Relaxed structures from a DFT study of an O vacancy near the interface of amorphous Al2O3 on amorphous InGaZnO4

They can include metastable forms and reference structures, such as a clean host or a free molecule. Learned potentials proposed many of the starting structures, and made any amorphous part.

A periodic cell (Al52Ga20In20O157Zn20, charge +2), relaxed in r2SCAN:
269
Lattice="11 0 0 0 11 0 0 0 25.6374" pbc="T T T"
O 7.56 9.485 0.22
O 0.243 9.887 0.213
Ga 8.265 3.773 0.314
Zn 6.904 0.271 0.507
In 2.568 3.984 0.545
Zn 3.542 0.613 0.612
O 5.685 7.264 0.792
Ga 5.663 5.328 1.123
O 8.913 5.338 1.142
In 10.913 6.115 1.149
In 3.553 7.579 1.053
In 9.382 9.049 1.057
O 5.837 3.268 1.216
O 1.37 7.704 1.172
O 3.796 5.465 1.407
Zn 10.941 2.827 1.541
O 3.382 9.807 1.474
O 9.025 2.641 1.593
O 0.416 0.916 1.678
O 3.036 2.222 1.652
Zn 1.499 9.674 1.758
O 5.781 0.344 2.123
O 0.77 4.408 2.221
Ga 5.926 2.096 2.575
O 9.704 7.524 2.563
O 8.858 10.438 2.603
O 6.388 5.594 2.92
Ga 10.413 0.261 3.034
Zn 8.452 5.881 2.983
In 4.537 10.005 3.206
O 4.109 7.855 3.336
Ga 2.903 2.039 3.454
Zn 8.918 2.799 3.506
O 0.52 9.681 3.49
O 0.989 6.512 3.833
O 7.245 1.95 3.861
O 4.686 2.54 3.912
Zn 2.872 6.555 3.868
Ga 10.828 7.948 3.978
O 3.031 0.253 4.082
Ga 0.604 4.646 4.08
Zn 5.176 4.574 4.097
O 9.569 4.505 4.228
O 6.217 9.393 4.247
In 6.052 7.338 4.289
O 10.084 1.379 4.423
O 1.574 2.88 4.385
In 7.688 10.886 4.392
O 3.413 4.948 4.627
Zn 1.535 10.475 4.912
O 7.989 6.805 4.974
Ga 5.745 2.248 5.547
O 6.356 4.025 5.571
Zn 0.149 2.422 5.74
O 10.786 8.062 5.79
O 8.925 10.063 5.867
O 6.615 0.737 6.039
O 0.755 4.699 5.994
In 8.379 4.913 5.968
O 5.178 6.692 6.101
In 2.737 3.875 6.276
O 4.131 2.145 6.554
Zn 0.38 6.417 6.692
In 8.749 8.128 6.676
O 1.051 10.596 6.718
Zn 2.823 0.725 7.134
O 9.723 2.348 7.149
O 1.519 2.329 7.2
In 4.161 7.998 7.208
In 9.928 0.202 7.29
O 4.145 10.1 7.335
Zn 5.707 5.181 7.375
O 9.483 6.207 7.364
O 1.991 7.497 7.491
Ga 0.971 9.038 7.744
O 7.524 4.389 7.819
O 6.957 8.647 7.773
In 6.375 10.713 7.801
O 3.98 4.386 7.911
O 10.23 8.89 8.402
Ga 4.35 2.629 8.506
O 8.316 0.25 8.61
O 6.029 1.838 8.611
In 8.047 2.494 8.577
In 0.257 2.964 8.784
Zn 8.63 5.478 9.04
O 3.335 1.004 9.094
O 5.883 6.027 9.22
O 10.87 0.883 9.295
O 4.253 8.197 9.277
O 1.945 9.583 9.303
Ga 3.869 10.075 9.349
O 9.495 3.777 9.647
Zn 2.214 7.504 9.62
In 6.394 8.054 9.728
O 5.684 10.357 9.874
Zn 1.589 0.379 9.992
O 1.662 3.852 9.988
Ga 10.008 7.956 10.053
O 8.349 7.059 10.188
O 4.485 3.344 10.337
Ga 4.681 5.217 10.335
O 0.446 6.872 10.308
In 9.297 0.209 10.572
Zn 5.968 1.335 10.55
O 7.884 1.777 10.7
O 3.149 6.295 10.784
Ga 2.838 2.954 11.175
O 9.758 9.333 11.287
O 2.055 1.349 11.55
In 1.194 5.292 11.601
In 9.139 3.059 11.735
O 3.41 9.363 11.735
Ga 4.224 7.474 11.924
O 5.412 5.89 11.98
Zn 7.498 6.37 12.009
O 5.924 8.425 11.98
O 5.15 1.208 12.258
O 10.981 3.628 12.292
O 10.058 1 12.45
Zn 5.036 10.298 12.371
O 8.12 4.668 12.462
O 2.804 4.138 12.555
Ga 0.863 1.247 12.926
Ga 9.809 8.923 13.115
O 8.301 7.781 13.237
Ga 2.296 9.125 13.251
Zn 4.328 4.847 13.422
O 0.551 8.277 13.373
O 3.252 7.386 13.454
O 0.531 5.624 13.604
Ga 5.946 2.015 13.669
O 7.816 2.198 13.737
Ga 6.692 8.453 13.817
O 1.506 10.756 13.803
O 5.872 3.82 13.978
Al 0.037 4.003 14.1
Al 7.713 4.1 14.085
O 6.259 10.215 14.054
O 0.744 2.36 14.341
Al 0.622 6.998 14.62
O 9.505 9.994 14.574
In 9.303 1.106 14.806
O 9.388 3.834 14.857
O 7.42 5.624 15.039
O 3.103 9.27 15.043
O 5.697 7.637 15.223
O 4.104 5.714 15.29
Al 3.624 7.54 15.287
O 5.32 1.47 15.361
O 10.187 7.285 15.591
Al 1.919 10.472 15.556
O 1.961 6.794 15.695
Al 6.172 10.95 15.67
O 3.038 3.401 15.751
Al 5.787 5.745 15.835
O 0.662 4.27 15.962
Al 2.437 5.061 16.033
Al 8.626 6.527 16.026
Al 1.365 2.52 16.055
Al 9.811 9.026 16.091
O 7.815 0.335 16.22
O 2.218 1.009 16.266
O 8.148 8.283 16.313
O 0.471 9.705 16.318
Al 4.569 2.786 16.373
O 10.475 1.897 16.512
Al 9.741 3.59 16.678
O 5.702 4.141 16.752
O 5.509 9.774 16.785
Al 6.492 8.251 16.939
O 8.021 2.85 17.24
O 8.892 5.184 17.184
O 3.921 7.691 17.26
O 6.608 6.426 17.374
Al 7.226 4.373 17.623
O 2.72 10.205 17.697
Al 7.861 1.189 17.773
O 2.481 5.228 17.806
Al 4.164 9.333 17.833
O 4.261 1.976 17.895
O 1.508 2.611 18.017
Al 0.98 9.628 18.03
Al 2.61 1.082 18.112
Al 2.69 6.897 18.296
O 10.294 3.553 18.48
O 1.338 7.987 18.518
O 10.136 9.132 18.454
O 6.441 0.574 18.629
Al 10.847 1.815 18.614
Al 1.135 4.328 18.636
O 6.72 8.539 18.713
O 0.832 0.233 18.802
O 9.279 0.85 18.758
O 0.101 5.78 18.87
Al 9.431 5.09 19.192
Al 7.177 6.824 19.152
Al 10.671 7.477 19.229
O 7.433 4.793 19.331
O 8.92 6.879 19.303
Al 5.08 1.571 19.448
O 4.524 9.383 19.622
Al 9.441 10.315 19.614
Al 6.347 10.02 19.776
O 3.301 0.946 19.864
O 3.416 6.771 19.91
O 1.863 4.262 20.327
O 0.421 1.944 20.423
O 5.94 2.863 20.439
O 5.917 6.439 20.356
O 7.961 10.193 20.494
Al 0.937 0.223 20.688
Al 4.8 7.807 20.721
Al 6.117 4.675 20.791
O 2.05 9.79 20.838
O 5.535 0.411 20.863
O 9.736 4.752 20.921
Al 3.726 10.534 20.905
Al 2.91 5.517 21.041
O 0.076 7.522 20.962
O 10.418 10.366 21.041
Al 1.268 3.025 21.461
O 6.142 8.829 21.477
O 4.34 4.649 21.664
Al 1.63 8.198 21.746
Al 6.553 1.724 21.807
Al 0.009 5.83 21.778
O 3.572 8.211 22.007
O 1.768 6.301 22.137
Al 7.553 9.651 22.121
O 8.232 2.39 22.239
O 7.157 4.903 22.307
Al 8.848 4.242 22.378
O 0.952 0.49 22.514
O 2.657 2.491 22.51
O 0.386 3.993 22.618
O 3.827 10.945 22.719
Al 10.565 10.245 22.831
Al 4.094 3.432 22.931
O 6.949 0.14 22.998
O 9.015 9.092 22.98
O 5.582 2.492 23.115
O 9.747 5.971 23.07
Al 2.432 0.868 23.275
O 0.719 8.864 23.256
Al 4.102 7.928 23.635
Al 6.553 5.778 23.728
Al 5.304 10.838 23.694
Al 8.678 1.756 23.847
O 5.004 6.477 23.751
Al 9.236 7.483 23.757
O 9.95 0.533 24.163
O 9.285 3.577 24.218
O 7.552 7.175 24.239
Al 0.086 3.925 24.312
O 5.307 9.15 24.279
O 4.029 3.537 24.714
O 2.77 8.044 24.757
O 2.123 0.513 24.935
Al 5.688 2.704 25.005
Al 0.997 8.383 24.986
O 5.149 0.872 25.142
O 6.655 4.637 25.126
O 7.466 1.99 25.155
O 0.985 5.117 25.242
O 10.242 7.636 25.231
Al 6.507 8.231 25.22
O 0.546 2.542 25.295
Al 0.408 0.714 25.431

A periodic cell (Al52Ga20In20O157Zn20), relaxed in r2SCAN:
269
Lattice="11 0 0 0 11 0 0 0 25.6374" pbc="T T T"
Ga 8.302 3.779 0.334
O 7.604 9.501 0.268
O 0.303 9.931 0.268
Zn 6.95 0.297 0.529
In 2.586 3.944 0.543
Zn 3.594 0.577 0.621
O 5.7 7.231 0.713
Ga 5.711 5.327 1.109
O 8.964 5.349 1.121
In 3.558 7.507 1.127
O 1.393 7.728 1.145
In 9.445 9.106 1.121
O 5.906 3.27 1.18
In 10.955 6.143 1.176
O 3.853 5.397 1.357
O 3.404 9.797 1.464
O 9.091 2.656 1.591
O 3.12 2.179 1.657
Zn 10.996 2.871 1.686
O 0.475 0.96 1.792
Zn 1.54 9.655 1.85
O 5.81 0.366 2.123
O 0.946 4.463 2.207
Ga 5.893 2.133 2.567
O 9.726 7.519 2.559
O 8.984 10.505 2.657
O 6.388 5.598 2.901
Zn 8.466 5.821 2.998
Ga 10.562 0.258 3.228
O 4.252 7.823 3.212
In 4.58 9.983 3.189
Ga 2.939 1.906 3.459
Zn 8.912 2.819 3.514
O 0.607 9.682 3.582
O 1.196 6.734 3.72
O 7.222 1.99 3.829
O 4.666 2.639 3.886
Zn 5.011 4.697 4.029
Ga 1.454 4.874 3.962
Ga 10.835 7.951 3.981
O 3.095 0.18 4.126
O 9.307 4.519 4.258
In 6.088 7.365 4.321
O 6.242 9.439 4.281
O 1.782 2.958 4.372
In 7.672 10.942 4.353
O 10.142 1.475 4.519
Zn 2.887 7.292 4.503
O 3.257 5.257 4.623
O 7.984 6.905 5.018
Zn 2.01 9.789 5.069
Ga 5.743 2.356 5.518
O 6.19 4.166 5.54
Zn 0.123 2.852 5.612
O 0.828 4.802 5.82
O 10.723 8.02 5.778
O 8.951 10.117 5.777
O 6.686 0.892 6.037
In 8.252 4.971 5.965
O 5.185 6.831 6.158
In 2.788 3.949 6.325
O 4.135 2.237 6.543
Zn 0.288 6.395 6.73
In 8.768 8.197 6.68
O 1.053 10.592 6.67
In 3.797 8.229 6.829
In 9.995 0.443 6.969
Zn 2.743 0.828 7.043
O 9.731 2.561 7.098
O 1.48 2.453 7.151
O 4.221 10.316 7.266
Zn 5.632 5.349 7.393
O 9.421 6.2 7.391
O 1.743 7.47 7.643
In 6.413 10.771 7.741
O 7.412 4.4 7.81
O 7.068 8.762 7.805
Ga 0.874 9.119 7.818
O 3.974 4.437 7.984
O 8.414 0.365 8.428
In 8.04 2.526 8.524
Ga 4.359 2.651 8.507
O 10.159 8.89 8.463
O 6.024 1.84 8.637
In 0.23 3.037 8.754
O 3.305 1.093 9.049
Zn 8.521 5.493 9.031
O 4.189 8.227 8.962
O 10.916 0.967 9.233
Ga 3.867 10.118 9.159
O 5.919 6.026 9.305
O 1.962 9.662 9.301
Zn 2.253 7.508 9.578
In 6.276 8.08 9.604
O 9.447 3.805 9.652
O 5.629 10.336 9.876
Zn 1.615 0.462 9.958
O 1.637 3.883 10.004
Ga 9.974 7.913 10.06
O 8.302 7.061 10.205
In 9.355 0.184 10.408
O 4.486 3.354 10.366
Ga 4.678 5.219 10.366
O 0.455 6.913 10.406
Zn 5.985 1.323 10.543
O 7.91 1.71 10.663
O 3.183 6.337 10.783
Ga 2.824 2.975 11.167
O 9.736 9.341 11.262
O 2.087 1.357 11.571
In 1.171 5.31 11.606
In 9.129 3.026 11.7
O 3.391 9.296 11.783
O 5.397 5.864 12.044
Zn 7.482 6.355 11.957
Ga 4.211 7.451 11.984
O 5.901 8.405 11.983
O 5.17 1.181 12.253
O 10.954 3.633 12.296
Zn 5.038 10.271 12.255
O 10.074 0.983 12.398
O 8.101 4.641 12.454
O 2.784 4.153 12.559
Ga 0.859 1.226 12.909
Ga 9.793 8.923 13.066
O 8.299 7.766 13.242
Ga 2.283 9.105 13.27
Zn 4.322 4.817 13.438
O 0.534 8.274 13.398
O 3.222 7.339 13.504
O 0.54 5.603 13.631
Ga 5.95 1.978 13.671
O 7.817 2.179 13.735
Ga 6.678 8.444 13.789
O 1.501 10.747 13.822
O 5.864 3.783 14.01
Al 0.03 3.982 14.09
Al 7.71 4.08 14.077
O 6.268 10.203 14.056
O 0.729 2.334 14.344
O 9.512 9.998 14.534
Al 0.633 6.983 14.627
In 9.324 1.11 14.781
O 9.388 3.809 14.865
O 7.426 5.597 15.051
O 3.075 9.242 15.077
O 5.708 7.62 15.232
O 4.105 5.693 15.327
Al 3.613 7.517 15.312
O 5.333 1.45 15.377
O 10.189 7.268 15.584
Al 1.901 10.456 15.571
O 1.951 6.771 15.734
Al 6.194 10.93 15.666
O 3.043 3.379 15.764
Al 5.795 5.732 15.844
O 0.663 4.245 15.98
Al 8.63 6.515 16.028
Al 9.81 9.014 16.011
Al 1.363 2.499 16.06
Al 2.438 5.04 16.052
O 7.84 0.324 16.218
O 2.215 0.99 16.284
O 8.167 8.28 16.322
O 0.442 9.701 16.349
Al 4.585 2.772 16.379
O 10.488 1.885 16.53
Al 9.764 3.584 16.684
O 5.715 4.13 16.776
O 5.518 9.764 16.791
Al 6.505 8.242 16.937
O 8.041 2.839 17.25
O 8.913 5.177 17.188
O 3.936 7.676 17.277
O 6.635 6.418 17.378
Al 7.251 4.363 17.628
O 2.721 10.187 17.717
Al 7.886 1.172 17.774
O 2.497 5.21 17.827
Al 4.172 9.323 17.842
O 4.275 1.958 17.904
O 1.523 2.603 18.032
Al 2.619 1.067 18.127
Al 0.973 9.614 18.063
Al 2.707 6.882 18.313
O 10.309 3.549 18.494
O 1.359 7.971 18.532
O 6.466 0.557 18.631
Al 10.864 1.812 18.626
O 10.183 9.128 18.567
Al 1.149 4.318 18.659
O 6.745 8.532 18.711
O 0.851 0.234 18.821
O 9.297 0.847 18.776
O 0.12 5.775 18.891
Al 9.453 5.083 19.218
Al 7.201 6.821 19.157
O 7.465 4.781 19.336
O 8.941 6.868 19.331
Al 10.695 7.473 19.271
Al 5.105 1.552 19.455
O 4.544 9.368 19.63
Al 9.47 10.329 19.663
Al 6.37 10.002 19.788
O 3.32 0.931 19.876
O 3.438 6.763 19.929
O 1.876 4.262 20.349
O 5.938 6.424 20.349
O 0.442 1.954 20.433
O 5.986 2.84 20.436
O 7.98 10.196 20.509
Al 0.963 0.233 20.71
Al 4.827 7.793 20.743
Al 6.148 4.66 20.794
O 2.062 9.787 20.848
O 5.554 0.394 20.865
O 9.778 4.745 20.946
Al 3.745 10.517 20.924
O 0.111 7.515 21.001
Al 2.938 5.507 21.057
O 10.434 10.406 21.093
Al 1.289 3.021 21.487
O 6.183 8.811 21.465
O 4.372 4.618 21.635
Al 6.597 1.703 21.815
Al 0.049 5.825 21.82
Al 1.663 8.205 21.783
O 3.604 8.239 22.023
Al 7.585 9.639 22.137
O 1.813 6.301 22.161
O 8.276 2.378 22.252
O 7.198 4.901 22.299
Al 8.883 4.238 22.399
O 0.997 0.518 22.521
O 2.696 2.496 22.508
O 0.427 3.994 22.654
O 3.853 10.949 22.734
Al 4.137 3.427 22.928
Al 10.609 10.278 22.881
O 6.968 0.129 22.987
O 9.053 9.11 23
O 5.627 2.492 23.105
O 9.775 5.985 23.091
Al 2.469 0.886 23.298
O 0.768 8.895 23.287
O 5.032 6.45 23.635
Al 6.593 5.791 23.718
Al 4.143 7.914 23.655
Al 5.335 10.83 23.702
Al 9.276 7.502 23.789
Al 8.743 1.777 23.87
O 10.011 0.559 24.201
O 9.329 3.577 24.219
O 7.579 7.199 24.227
O 5.365 9.141 24.266
Al 0.121 3.938 24.356
O 4.062 3.517 24.702
O 2.824 8.031 24.777
O 2.152 0.557 24.955
Al 5.731 2.704 24.998
Al 1.052 8.413 25.027
O 5.192 0.87 25.135
O 6.706 4.637 25.095
O 7.512 1.985 25.151
O 1.012 5.154 25.239
O 10.272 7.691 25.249
Al 6.563 8.254 25.242
O 0.59 2.584 25.383
Al 0.466 0.753 25.541

A periodic cell (Al52Ga20In20O157Zn20, charge +2), relaxed in r2SCAN:
269
Lattice="11 0 0 0 11 0 0 0 25.6374" pbc="T T T"
O 7.586 9.438 0.213
Ga 8.268 3.64 0.253
O 0.272 9.887 0.277
Zn 6.909 0.218 0.486
In 2.585 3.879 0.517
Zn 3.621 0.484 0.573
O 5.672 7.201 0.753
O 8.939 5.229 0.964
In 10.907 6.046 0.991
Ga 5.67 5.286 1.052
In 9.404 9.012 1.08
O 5.912 3.219 1.187
In 3.497 7.468 1.199
O 1.307 7.677 1.234
O 3.826 5.346 1.377
O 3.391 9.722 1.461
O 3.119 2.114 1.607
O 9.052 2.581 1.601
Zn 10.953 2.843 1.612
O 0.488 0.934 1.717
Zn 1.551 9.7 1.878
O 5.684 0.288 2.01
O 0.866 4.441 2.18
Ga 5.81 2.013 2.52
O 9.673 7.32 2.465
O 8.854 10.409 2.606
Zn 8.401 5.643 2.782
O 6.359 5.569 2.9
Ga 10.418 0.261 2.997
In 4.531 9.964 3.248
O 4.164 7.817 3.298
Ga 2.874 1.722 3.38
Zn 8.768 2.779 3.493
O 0.393 9.601 3.469
Ga 10.969 7.705 3.696
O 7.104 1.858 3.864
O 4.609 2.493 3.877
Zn 5.029 4.511 3.922
Ga 1.403 4.684 3.937
O 1.396 6.609 3.931
O 3.026 0.071 4.119
O 9.123 4.514 4.201
In 6.051 7.382 4.226
O 1.623 2.712 4.277
O 6.304 9.451 4.266
O 9.94 1.35 4.384
In 7.817 10.888 4.492
O 3.241 4.851 4.554
Zn 3.155 6.85 4.711
O 7.694 6.917 5.354
Zn 0.219 9.741 5.389
Ga 5.743 2.138 5.452
O 10.602 7.85 5.508
Zn 0.011 2.497 5.609
O 6.129 4.004 5.553
O 0.716 4.537 5.766
O 4.719 6.886 5.893
In 8.201 4.964 5.963
O 9.223 10.081 5.963
In 2.696 3.482 6.133
O 6.795 0.791 6.159
O 4.155 1.859 6.527
Zn 0.287 6.266 6.487
In 8.757 8.12 6.753
Zn 2.853 0.384 7.04
O 1.097 10.3 6.966
O 1.406 2.116 7.127
O 9.711 2.265 7.202
Zn 5.508 4.862 7.205
O 9.478 6.18 7.358
In 10.055 0.162 7.598
O 1.699 7.164 7.607
In 4.922 7.838 7.684
O 4.303 9.899 7.668
O 3.752 4.163 7.787
O 7.462 4.373 7.829
O 6.964 8.709 7.935
In 6.301 10.838 7.911
Ga 1.14 8.823 8.175
Ga 4.254 2.494 8.487
O 10.261 8.848 8.512
In 8.05 2.502 8.565
O 6.012 1.91 8.674
In 0.251 2.973 8.685
O 5.52 6.058 8.713
O 8.312 0.205 8.762
Zn 8.63 5.511 8.996
O 3.334 0.942 9.073
Zn 1.816 6.022 9.139
O 10.867 0.963 9.465
O 9.525 3.839 9.593
O 2.03 9.588 9.564
Ga 3.905 10.023 9.666
O 1.588 4.115 9.814
O 4.652 8.25 9.802
Zn 1.642 0.436 9.998
Ga 4.645 5.317 10.145
In 6.734 8.611 10.117
O 5.793 10.569 10.079
O 8.271 7.103 10.208
Ga 9.979 7.959 10.152
O 4.41 3.439 10.272
O 0.27 6.725 10.372
O 3.071 6.291 10.611
In 9.263 0.32 10.73
Zn 5.965 1.56 10.656
O 7.908 1.942 10.743
Ga 2.742 3.217 11.108
O 9.634 9.369 11.355
O 1.983 1.608 11.469
Ga 4.237 7.642 11.628
In 9.249 3.243 11.663
O 5.447 6.018 11.716
O 3.517 9.641 11.753
In 1.216 5.577 11.855
Zn 7.468 6.432 12.048
O 6.008 8.536 12.156
O 5.138 1.365 12.346
O 0.066 3.784 12.323
O 10.07 1.138 12.538
O 8.173 4.759 12.477
O 2.797 4.318 12.556
Zn 5.108 10.453 12.56
Ga 0.911 1.373 12.921
O 3.313 7.462 13.247
Ga 9.82 8.976 13.199
Ga 2.34 9.197 13.174
Zn 4.404 5.043 13.273
O 8.353 7.802 13.311
O 0.581 8.345 13.39
Ga 5.935 2.174 13.738
O 1.554 10.843 13.731
O 7.79 2.292 13.811
O 0.428 5.752 13.758
O 5.895 3.999 13.946
Ga 6.778 8.543 13.922
Al 7.767 4.169 14.09
O 6.347 10.316 14.135
Al 0.06 4.077 14.161
O 0.825 2.462 14.347
O 9.529 10.061 14.643
Al 0.608 7.146 14.736
In 9.3 1.18 14.813
O 9.42 3.866 14.88
O 7.471 5.689 15.048
O 3.14 9.319 14.955
O 4.13 5.78 15.209
Al 3.684 7.599 15.192
O 5.697 7.687 15.224
O 5.353 1.564 15.412
Al 1.958 10.537 15.485
Al 6.216 0.048 15.74
O 2.036 6.878 15.654
O 10.206 7.392 15.739
O 3.069 3.466 15.766
Al 5.811 5.77 15.787
O 0.702 4.33 15.999
Al 2.479 5.131 16.012
Al 1.409 2.575 16.065
Al 8.626 6.611 16.081
O 2.262 1.052 16.244
Al 9.809 9.131 16.231
O 7.865 0.4 16.27
O 8.107 8.367 16.285
O 0.546 9.747 16.268
Al 4.578 2.854 16.412
O 10.508 1.945 16.506
Al 9.76 3.631 16.698
O 5.717 4.203 16.744
O 5.523 9.834 16.793
Al 6.466 8.284 16.944
O 8.923 5.23 17.194
O 8.037 2.913 17.263
O 3.972 7.741 17.26
O 6.652 6.458 17.355
Al 7.244 4.446 17.618
O 2.775 10.255 17.688
Al 7.887 1.258 17.812
O 2.519 5.293 17.787
O 4.278 2.03 17.916
Al 4.203 9.373 17.855
O 1.544 2.643 18.009
Al 1.051 9.675 17.974
Al 2.644 1.117 18.104
Al 2.735 6.953 18.296
O 10.125 9.189 18.323
O 10.331 3.59 18.48
O 1.36 8.038 18.491
O 6.46 0.61 18.627
Al 10.884 1.853 18.611
Al 1.167 4.375 18.605
O 6.719 8.565 18.71
O 0.857 0.252 18.776
O 9.312 0.903 18.772
O 0.13 5.823 18.837
Al 9.461 5.136 19.175
Al 7.199 6.861 19.16
Al 10.708 7.511 19.203
O 7.456 4.854 19.326
O 8.95 6.939 19.281
Al 5.102 1.603 19.453
O 4.545 9.41 19.642
Al 9.475 10.346 19.578
Al 6.368 10.042 19.784
O 3.323 0.969 19.86
O 3.431 6.813 19.92
O 1.887 4.285 20.299
O 0.456 1.949 20.401
O 5.981 2.891 20.41
O 5.938 6.472 20.366
O 8.001 10.197 20.462
Al 0.973 0.226 20.666
Al 6.144 4.699 20.783
Al 4.819 7.83 20.761
O 2.087 9.792 20.822
O 5.569 0.441 20.86
O 9.762 4.785 20.895
O 0.116 7.545 20.939
Al 3.745 10.559 20.898
Al 2.933 5.533 21.03
O 10.46 10.347 21.001
Al 1.304 3.035 21.429
O 6.17 8.868 21.472
O 4.361 4.649 21.631
Al 6.589 1.746 21.776
Al 0.03 5.847 21.768
Al 1.67 8.206 21.756
O 1.784 6.3 22.13
O 3.589 8.205 22.053
Al 7.61 9.654 22.099
O 8.273 2.366 22.181
O 7.202 4.894 22.28
Al 8.895 4.222 22.353
O 0.986 0.494 22.48
O 2.684 2.494 22.483
O 0.389 3.968 22.583
O 3.855 10.949 22.697
Al 10.616 10.236 22.812
Al 4.124 3.432 22.904
O 9.061 9.076 22.945
O 7.01 0.136 22.982
O 5.624 2.51 23.074
O 9.774 5.967 23.06
Al 2.46 0.87 23.262
O 0.778 8.882 23.273
Al 5.346 10.793 23.647
Al 6.579 5.752 23.704
O 5.024 6.438 23.699
Al 9.246 7.474 23.743
Al 4.093 7.877 23.692
Al 8.699 1.69 23.785
O 9.996 0.501 24.139
O 9.316 3.512 24.161
O 7.565 7.156 24.223
Al 0.109 3.858 24.28
O 5.32 9.12 24.269
O 4.047 3.489 24.683
O 2.775 7.959 24.833
O 2.147 0.493 24.915
Al 5.71 2.675 24.962
Al 1.028 8.404 25.028
O 5.189 0.847 25.07
O 7.505 1.942 25.113
O 6.652 4.574 25.067
O 1.033 5.06 25.166
O 10.263 7.65 25.201
Al 6.51 8.196 25.221
O 0.562 2.522 25.332
Al 0.451 0.696 25.459
